Relaxed structures from a DFT study of perovskite NaTaO3; (001) film at -1% biaxial strain

They can include metastable forms, forms that only their symmetry keeps from distorting, and reference structures, such as a clean host or a free molecule. Many lattices were held, and may come from another functional. Learned potentials proposed many of the starting structures, and made any amorphous part.

A crystal, started in the perovskite structure (NaTaO3), loosely relaxed in PBEsol while clamped as a (001) film:
{"group": "P2_1/m", "cell": {"a": 5.451, "b": 7.703, "c": 5.52, "beta": 90.81}, "sites": [["Na", "2e", 0.007, 0.25, 0.5264], ["Na", "2e", 0.4945, 0.25, 0.0236], ["O", "2e", 0.0737, 0.75, 0.0248], ["O", "2e", 0.4241, 0.75, 0.5023], ["O", "4f", 0.2158, 0.0439, 0.2832], ["O", "4f", 0.2845, 0.0326, 0.7837], ["Ta", "2a", 0, 0, 0], ["Ta", "2d", 0.5, 0, 0.5]]}

A crystal, started in the perovskite structure (NaTaO3), relaxed in PBEsol while clamped as a (001) film:
{"group": "Pnma", "cell": {"a": 5.447, "b": 7.827, "c": 5.447}, "sites": [["Na", "4c", 0.0222, 0.75, 0.4995], ["O", "4c", 0.0135, 0.25, 0.9405], ["O", "8d", 0.2036, 0.0303, 0.2967], ["Ta", "4a", 0, 0, 0]]}

A crystal, started in the perovskite structure (NaTaO3), relaxed in r2SCAN+rVV10 while clamped as a (001) film:
{"group": "Pnma", "cell": {"a": 5.415, "b": 7.779, "c": 5.415}, "sites": [["Na", "4c", 0.0292, 0.75, 0.5014], ["O", "4c", 0.017, 0.25, 0.9309], ["O", "8d", 0.2011, 0.0355, 0.2993], ["Ta", "4a", 0, 0, 0]]}

A crystal, started in the perovskite structure (NaTaO3), relaxed in LDA while clamped as a (001) film:
{"group": "Pnma", "cell": {"a": 5.385, "b": 7.743, "c": 5.385}, "sites": [["Na", "4c", 0.0283, 0.75, 0.5003], ["O", "4c", 0.0178, 0.25, 0.9311], ["O", "8d", 0.1992, 0.0354, 0.3011], ["Ta", "4a", 0, 0, 0]]}
